Relaxed crystal structures

PrPd4Te2 (P42/mnm), relaxed in r2SCAN:
{"group": "P4_2/mnm", "cell": {"a": 8.027, "c": 4.36}, "sites": [["Pr", "2a", 0, 0, 0], ["Pd", "8i", 0.1482, 0.5979, 0], ["Te", "4f", 0.2835, 0.2835, 0]]}

BiPd4Te7 (R3), relaxed in r2SCAN:
{"group": "R3", "cell": {"a": 9.486, "c": 11.45}, "sites": [["Pd", "3a", 0, 0, 0], ["Pd", "9b", 0.1693, 0.3381, 0.333], ["Bi", "3a", 0, 0, 0.3667], ["Te", "3a", 0, 0, 0.6252], ["Te", "9b", 0.9215, 0.3378, 0.2101], ["Te", "9b", 0.0791, 0.6615, 0.79]]}

KPd2Te2 (I4/mmm), relaxed in PBEsol:
{"group": "I4/mmm", "cell": {"a": 4.48, "c": 12.434}, "sites": [["K", "2a", 0, 0, 0], ["Pd", "4d", 0, 0.5, 0.25], ["Te", "4e", 0, 0, 0.3652]]}

CaPd4Te2 (P42/mnm), relaxed in PBEsol:
{"group": "P4_2/mnm", "cell": {"a": 7.848, "c": 4.365}, "sites": [["Ca", "2a", 0, 0, 0], ["Pd", "8i", 0.1403, 0.6048, 0], ["Te", "4f", 0.2819, 0.2819, 0]]}

NaPd2Te3 (R3m), relaxed in r2SCAN:
{"group": "R3m", "cell": {"a": 4.192, "c": 29.195}, "sites": [["Na", "3a", 0, 0, 0.1667], ["Pd", "3a", 0, 0, 0.051], ["Pd", "3a", 0, 0, 0.9506], ["Te", "3a", 0, 0, 0.3339], ["Te", "3a", 0, 0, 0.7607], ["Te", "3a", 0, 0, 0.5735]]}

Pd3Te4 (Fd-3m), no spin, relaxed in r2SCAN:
{"group": "Fd-3m", "origin": 2, "cell": {"a": 11.244}, "sites": [["Pd", "8a", 0.125, 0.125, 0.125], ["Pd", "16d", 0.5, 0.5, 0.5], ["Te", "32e", 0.2596, 0.2596, 0.2596]]}

Pd3Te4 (Fd-3m), relaxed in r2SCAN:
{"group": "Fd-3m", "origin": 2, "cell": {"a": 11.243}, "sites": [["Pd", "8a", 0.125, 0.125, 0.125], ["Pd", "16d", 0.5, 0.5, 0.5], ["Te", "32e", 0.2596, 0.2596, 0.2596]]}

Pd2PoTe (P-6m2), relaxed in PBEsol:
{"group": "P-6m2", "cell": {"a": 4.234, "c": 5.64}, "sites": [["Pd", "2g", 0, 0, 0.2441], ["Te", "1c", "1/3", "2/3", 0], ["Po", "1f", "2/3", "1/3", 0.5]]}

Pd3Bi5Te (I4mm), relaxed in PBEsol:
{"group": "I4mm", "cell": {"a": 3.346, "c": 38.405}, "sites": [["Pd", "2a", 0, 0, 0], ["Pd", "2a", 0, 0, 0.665], ["Pd", "2a", 0, 0, 0.3327], ["Te", "2a", 0, 0, 0.5446], ["Bi", "2a", 0, 0, 0.4541], ["Bi", "2a", 0, 0, 0.1197], ["Bi", "2a", 0, 0, 0.2113], ["Bi", "2a", 0, 0, 0.7866], ["Bi", "2a", 0, 0, 0.8785]]}

Pd3Bi5Te (P3m1), relaxed in PBEsol:
{"group": "P3m1", "cell": {"a": 4.771, "c": 11.626}, "sites": [["Pd", "1a", 0, 0, 0], ["Pd", "1c", "2/3", "1/3", 0.3244], ["Pd", "1b", "1/3", "2/3", 0.6609], ["Te", "1a", 0, 0, 0.2428], ["Bi", "1a", 0, 0, 0.746], ["Bi", "1c", "2/3", "1/3", 0.5778], ["Bi", "1c", "2/3", "1/3", 0.0752], ["Bi", "1b", "1/3", "2/3", 0.9119], ["Bi", "1b", "1/3", "2/3", 0.4119]]}

Pd3Te2 (R32), no spin, relaxed in r2SCAN:
{"group": "R32", "cell": {"a": 6.796, "c": 8.066}, "sites": [["Pd", "9e", 0.245, 0, 0.5], ["Te", "6c", 0, 0, 0.2386]]}

Pd3BiTe (R3), relaxed in r2SCAN:
{"group": "R3", "cell": {"a": 6.872, "c": 8.063}, "sites": [["Pd", "9b", 0.2502, 1.0162, 0.5], ["Te", "3a", 0, 0, 0.2433], ["Bi", "3a", 0, 0, 0.7826]]}

PdTe2 (Pnnm), relaxed in r2SCAN:
{"group": "Pnnm", "cell": {"a": 5.517, "b": 6.784, "c": 4.148}, "sites": [["Pd", "2a", 0, 0, 0], ["Te", "4g", 0.2107, 0.3741, 0]]}
